Relaxed structures: Zn0.625Mg0.375S0.9375Te0.0625/Al0.875Ga0.125As on Ge(110)

Each layer is strained to the substrate's lattice, and an alloy is one quasirandom cell.

Bulk Zn0.625Mg0.375S0.9375Te0.0625, strained in its (110) plane (6 Mg, 15 S, 1 Te and 10 Zn atoms), relaxed in r2SCAN+rVV10:
32
Lattice="7.9903 0 0 0 11.3 0 0 0 7.6786" pbc="T T T"
Zn 3.979 0.045 1.008
S 2.027 4.286 0.99
Zn 0.035 5.597 0.984
Zn 3.972 5.627 1.002
S 2.021 9.915 1.043
S 5.969 9.969 1.008
S 5.981 4.373 1.051
Zn 0.018 11.234 1.09
S 0.009 1.529 2.835
S 4.01 1.529 2.846
Zn 2.015 2.845 2.864
Zn 6.005 2.866 2.857
S 0.083 7.017 2.87
S 3.929 7.029 2.865
Zn 2.024 8.396 2.852
Mg 5.986 8.373 2.87
Mg 0.001 11.119 4.578
S 5.978 4.361 4.696
S 2.029 9.779 4.736
Mg 3.968 0.004 4.78
S 2.033 4.271 4.774
Zn 0.036 5.602 4.776
Zn 3.97 5.644 4.754
S 5.942 9.831 4.8
Te 0.025 1.462 6.71
Zn 2.126 2.953 6.737
Mg 5.796 3.018 6.724
S 0.002 6.943 6.729
S 3.994 6.949 6.731
S 3.932 1.445 6.777
Mg 1.997 8.392 6.751
Mg 5.992 8.399 6.772

A superlattice of the two layers (28 Al, 32 As, 4 Ga, 12 Mg, 30 S, 2 Te and 20 Zn atoms), relaxed in r2SCAN:
128
Lattice="7.9903 0 0 0 11.3 0 0 0 31.4052" pbc="T T T"
Zn 0.023 5.589 0.922
Zn 3.984 5.573 0.9
S 6.007 9.905 0.94
Zn 0.009 11.289 0.871
Zn 4.014 11.285 0.939
S 2.004 4.187 0.963
S 6 4.21 0.953
S 2.005 9.855 1.001
S 0.013 1.421 2.767
Zn 6.006 2.735 2.82
S 3.937 6.896 2.842
Zn 2.019 8.256 2.803
Mg 5.988 8.251 2.773
S 4.011 1.41 2.852
Zn 2.019 2.721 2.85
S 0.072 6.897 2.884
Mg 0.011 11.001 4.492
S 2.035 4.155 4.745
S 5.98 4.236 4.651
Zn 3.974 5.527 4.731
S 2.036 9.659 4.676
S 5.952 9.709 4.712
Zn 0.035 5.484 4.77
Mg 3.979 11.174 4.758
Te 0.029 1.318 6.654
S 3.936 1.315 6.748
Zn 2.124 2.82 6.693
Mg 5.804 2.877 6.672
S 0.003 6.834 6.71
S 3.999 6.84 6.701
Mg 1.999 8.276 6.7
Mg 5.997 8.291 6.694
S 2.027 4.16 8.621
Zn 0.032 5.474 8.63
Zn 3.973 5.505 8.641
S 5.966 9.837 8.62
Zn 3.975 11.21 8.65
S 5.98 4.238 8.674
S 2.019 9.782 8.67
Zn 0.015 11.101 8.726
S 0.006 1.394 10.481
S 4.006 1.388 10.499
Zn 2.015 2.714 10.489
Zn 6 2.73 10.48
S 0.074 6.894 10.518
S 3.931 6.903 10.515
Zn 2.02 8.269 10.48
Mg 5.982 8.253 10.481
Mg 0.007 11.013 12.247
S 5.975 4.227 12.316
S 2.027 9.664 12.349
S 2.031 4.141 12.394
Zn 0.035 5.456 12.403
Zn 3.968 5.495 12.388
S 5.95 9.718 12.403
Mg 3.97 11.167 12.437
S 3.915 1.337 14.437
Te 0.032 1.384 14.378
Zn 2.119 2.932 14.439
Mg 5.782 2.916 14.359
S 0 6.85 14.356
S 3.995 6.858 14.374
Mg 1.994 8.317 14.384
Mg 5.994 8.324 14.399
Al 3.973 0.076 16.413
As 2.023 4.338 16.393
As 5.98 4.363 16.435
Al 0.003 5.701 16.389
Al 4.001 5.739 16.431
As 2.013 9.931 16.399
As 5.956 9.952 16.395
Al 7.987 11.266 16.57
As 3.994 1.535 18.382
As 7.985 1.534 18.44
Al 1.998 2.947 18.408
Al 5.987 2.959 18.421
As 0.001 7.189 18.357
As 3.987 7.186 18.405
Al 2.004 8.607 18.428
Al 5.977 8.602 18.413
Ga 3.995 0.117 20.399
Al 7.988 0.133 20.443
As 1.99 4.357 20.416
As 5.993 4.354 20.433
Al 3.994 5.764 20.403
Al 7.984 5.78 20.379
As 1.988 10.008 20.437
As 5.999 10.004 20.424
As 3.993 1.535 22.41
As 7.988 1.54 22.438
Al 1.995 2.951 22.424
Al 5.99 2.951 22.436
As 0.002 7.179 22.401
As 3.989 7.177 22.411
Al 1.998 8.602 22.436
Ga 5.989 8.596 22.426
Al 0 0.121 24.426
Al 3.992 0.122 24.414
As 1.998 4.359 24.434
As 5.99 4.36 24.443
Al 3.994 5.776 24.419
Al 7.989 5.775 24.413
As 1.996 10.006 24.446
As 5.991 10.009 24.435
As 3.996 1.537 26.419
As 7.989 1.537 26.42
Al 1.997 2.954 26.447
As 0.001 7.181 26.425
As 3.994 7.181 26.424
Al 5.99 8.593 26.432
Al 5.993 2.954 26.452
Al 1.999 8.599 26.453
Al 0.007 0.136 28.419
Ga 3.993 0.137 28.432
Al 0.003 5.785 28.438
Al 3.997 5.788 28.433
As 5.997 10.013 28.435
As 2.002 4.361 28.467
As 5.993 4.362 28.468
As 1.997 10.004 28.471
As 0.006 1.511 30.418
Al 2.005 2.899 30.437
Al 5.994 2.903 30.44
Ga 5.996 8.543 30.39
As 3.998 1.496 30.46
As 0.016 7.15 30.468
As 3.988 7.149 30.463
Al 2.004 8.578 30.467
